Relaxed structures from a DFT study of one N2 molecule in organosilicate glass (SiCOH) with one methyl group to three Si (modelled as Si30C10O55H30)

They can include metastable forms, forms that only their symmetry keeps from distorting, and reference structures, such as a clean host or a free molecule. Many lattices were held, and may come from another functional. Learned potentials proposed many of the starting structures, and made any amorphous part.

A cell of the film with one added N2 (10 C, 30 H, 2 N, 55 O and 30 Si atoms), relaxed in r2SCAN+rVV10:
127
Lattice="11.9281 0.253 0.5191 0.2599 12.0237 -0.0703 0.5195 -0.0606 11.5323" pbc="T T T"
O 1.097 1.045 0.406
Si 4.775 11.108 0.374
O 6.314 11.608 0.412
C 0.687 9.146 0.457
O 3.57 0.3 0.888
H 11.972 8.514 1.01
O 5.322 7.358 1.052
Si 9.135 5.792 1.289
O 8.549 7.295 1.308
O 11.984 3.685 1.382
O 4.58 9.857 1.375
Si 2.11 0.531 1.546
O 4.049 3.149 1.475
Si 12.063 5.299 1.543
H 7.035 4.583 1.626
Si 8.187 8.818 1.637
O 10.608 5.837 1.998
H 8.43 3.591 2.074
C 8.014 4.604 2.118
O 1.226 5.43 2.133
Si 5.277 8.584 2.093
Si 1.024 9.781 2.144
O 1.83 11.188 2.084
H 9.888 0.678 2.387
O 9.356 9.546 2.444
O 6.811 8.907 2.494
O 2.278 1.647 2.699
Si 3.46 2.741 2.929
O 1.919 8.756 3.006
H 8.287 0.464 3.098
H 7.862 4.869 3.169
C 9.357 0.305 3.265
H 6.293 11.461 3.329
O 4.453 8.141 3.388
O 11.599 10.311 3.5
Si 10.005 10.567 3.527
O 2.812 4.001 3.681
Si 1.717 5.197 3.673
O 4.664 2.165 3.809
H 4.648 11.137 3.894
Si 2.953 8.058 4.028
H 9.655 0.904 4.133
O 2.497 6.514 4.178
C 5.638 11.487 4.207
H 7.507 2.133 4.607
N 2.147 11.646 4.847
H 6.04 10.778 4.94
Si 5.277 1.174 4.955
H 11.733 4.126 4.973
O 9.465 10.151 4.992
H 5.236 6.218 5.068
N 1.276 11.051 5.198
C 12.229 5.049 5.292
H 11.485 5.853 5.276
H 6.031 4.672 5.379
H 4.267 4.785 5.439
C 6.915 1.846 5.482
C 5.193 5.31 5.68
C 3.116 8.773 5.696
H 3.584 9.759 5.688
H 0.634 4.661 5.807
H 7.492 1.108 6.05
H 6.816 2.73 6.117
O 4.226 1.191 6.223
H 3.795 8.103 6.226
H 12.159 1.79 6.316
H 11.823 8.713 6.27
H 2.189 8.828 6.269
Si 9.826 10.077 6.564
H 10.444 7.722 6.782
C 10.954 8.678 6.937
O 10.47 11.487 7.053
H 1.135 0.859 7.169
O 8.374 9.875 7.267
C 12.149 1.625 7.396
Si 5.328 5.704 7.454
O 6.817 6.323 7.744
Si 4.043 1.297 7.805
O 9.421 1.886 7.793
H 12.146 2.608 7.878
O 4.224 6.798 7.941
Si 10.626 0.778 7.951
H 11.315 8.698 7.971
O 5.909 10.437 7.991
O 2.905 2.389 8.155
O 5.099 4.386 8.407
O 3.799 11.906 8.354
O 5.437 1.762 8.511
Si 7.372 9.952 8.497
O 7.495 3.464 8.614
O 3.557 9.287 8.627
Si 4.531 10.557 8.847
Si 8.994 2.974 8.901
O 10.001 4.244 8.868
O 1.959 4.701 8.875
Si 5.978 3.189 9.06
Si 7.433 6.928 9.111
Si 3.517 7.728 9.052
O 9.017 6.664 9.192
O 1.966 7.29 9.228
O 7.162 8.51 9.191
Si 2.285 3.205 9.385
O 11.589 6.28 9.486
O 10.722 0.425 9.559
Si 1.16 5.932 9.568
O 7.96 10.969 9.614
Si 10.13 5.621 9.716
O 0.902 2.524 9.901
O 9.031 2.271 10.365
O 6.646 6.24 10.355
O 4.908 10.609 10.41
O 4.321 7.585 10.451
O 3.248 3.188 10.689
O 5.854 3.191 10.678
Si 9.992 1.063 10.861
O 1.096 5.676 11.16
Si 5.335 6.605 11.241
Si 8.17 10.994 11.216
O 9.902 5.279 11.273
Si 0.564 2.082 11.428
Si 4.553 3.666 11.522
H 2.141 8.803 11.495
O 4.527 5.271 11.608
O 9.393 11.973 11.574
O 8.492 9.503 11.742
O 11.038 1.646 11.938
H 12.637 10.096 11.893

A cell of the film with one added N2 (10 C, 30 H, 2 N, 55 O and 30 Si atoms), relaxed in r2SCAN+rVV10:
127
Lattice="11.9281 0.253 0.5191 0.2599 12.0237 -0.0703 0.5195 -0.0606 11.5323" pbc="T T T"
Si 4.723 11.153 0.339
O 6.231 11.748 0.295
C 0.653 9.774 0.492
O 1.013 1.062 0.616
H 11.905 10.788 0.61
O 0.126 3.517 0.839
H 12.118 9.045 0.864
O 3.473 0.225 1.023
O 5.168 7.255 1.134
O 8.658 7.42 1.126
Si 9.124 5.871 1.204
O 4.671 9.821 1.241
O 4.37 3.031 1.287
H 6.932 4.816 1.468
Si 12.043 5.379 1.578
Si 8.203 8.885 1.595
Si 2.094 0.651 1.744
C 7.878 4.802 2.019
O 10.551 5.832 1.998
H 8.228 3.765 2.055
Si 5.268 8.568 2.068
H 10.093 0.638 2.233
O 1.136 5.539 2.219
Si 0.99 10.035 2.279
O 6.823 8.804 2.449
O 9.336 9.601 2.475
O 1.762 11.459 2.546
O 2.431 1.91 2.699
H 8.446 0.623 2.844
Si 3.72 2.907 2.769
O 1.919 8.838 2.83
H 7.678 5.135 3.043
C 9.483 0.387 3.101
H 6.183 11.515 3.165
O 3.222 4.347 3.278
O 4.435 8.323 3.414
Si 9.966 10.663 3.533
Si 1.929 5.277 3.617
O 11.552 10.318 3.675
H 4.502 11.289 3.684
O 4.836 2.332 3.761
H 9.788 1.035 3.932
Si 2.9 8.236 3.971
C 5.508 11.552 4.028
O 2.498 6.682 4.184
H 0.5 3.501 4.523
H 7.65 1.71 4.66
H 5.835 10.783 4.737
Si 5.275 1.205 4.864
C 0.859 4.474 4.877
H 5.455 6.465 5.02
O 9.276 10.433 4.978
H 4.524 4.981 5.248
H 6.288 4.925 5.29
H 2.86 10.258 5.341
C 6.939 1.69 5.49
C 2.833 9.18 5.539
H 0.413 0.52 5.579
H 11.917 5.347 5.637
C 5.414 5.522 5.574
H 1.419 4.307 5.804
H 6.933 2.688 5.936
H 10.233 7.75 5.948
H 11.688 8.751 5.916
O 4.146 1.239 6.067
H 3.71 8.935 6.143
H 1.945 8.967 6.141
H 7.324 0.992 6.241
C 10.768 8.55 6.474
Si 9.693 10.041 6.495
C 0.481 0.608 6.67
H 0.903 1.587 6.908
H 1.437 11.865 6.955
O 10.346 11.322 7.242
O 8.29 9.722 7.251
Si 5.429 5.802 7.376
H 11.031 8.179 7.465
Si 3.997 1.314 7.659
O 9.789 1.927 7.679
O 6.879 6.422 7.811
O 4.255 6.834 7.848
Si 10.761 0.621 7.944
O 5.895 10.439 8.008
O 2.868 2.408 8.054
O 5.224 4.4 8.207
O 3.774 11.912 8.201
O 5.413 1.767 8.327
O 7.6 3.301 8.301
Si 7.353 9.954 8.516
O 3.557 9.291 8.605
Si 9.127 2.982 8.71
O 9.993 4.349 8.742
Si 6.08 3.163 8.816
Si 4.488 10.597 8.802
O 2.026 4.673 9.017
Si 3.564 7.724 9.008
O 9.081 6.77 9.226
Si 7.487 7.001 9.191
O 2.026 7.268 9.222
O 7.155 8.57 9.323
Si 2.351 3.14 9.389
N 11.875 9.682 9.441
O 11.658 6.264 9.464
O 10.824 0.463 9.583
Si 1.205 5.936 9.613
O 7.977 11.03 9.558
Si 10.17 5.662 9.673
O 1.005 2.43 9.945
N 11.052 9.267 10.064
O 9.1 2.339 10.199
O 6.027 3.203 10.439
O 6.745 6.275 10.442
O 4.398 7.56 10.389
O 4.766 10.753 10.376
O 3.42 3.009 10.6
Si 10.019 1.157 10.81
O 9.945 5.272 11.222
O 1.079 5.804 11.217
Si 5.352 6.567 11.235
Si 8.126 11.128 11.171
Si 4.74 3.581 11.348
H 2.093 9.734 11.429
Si 0.582 2.114 11.481
O 4.572 5.18 11.451
O 9.341 12.125 11.515
O 8.442 9.676 11.782
O 11.017 1.765 11.923
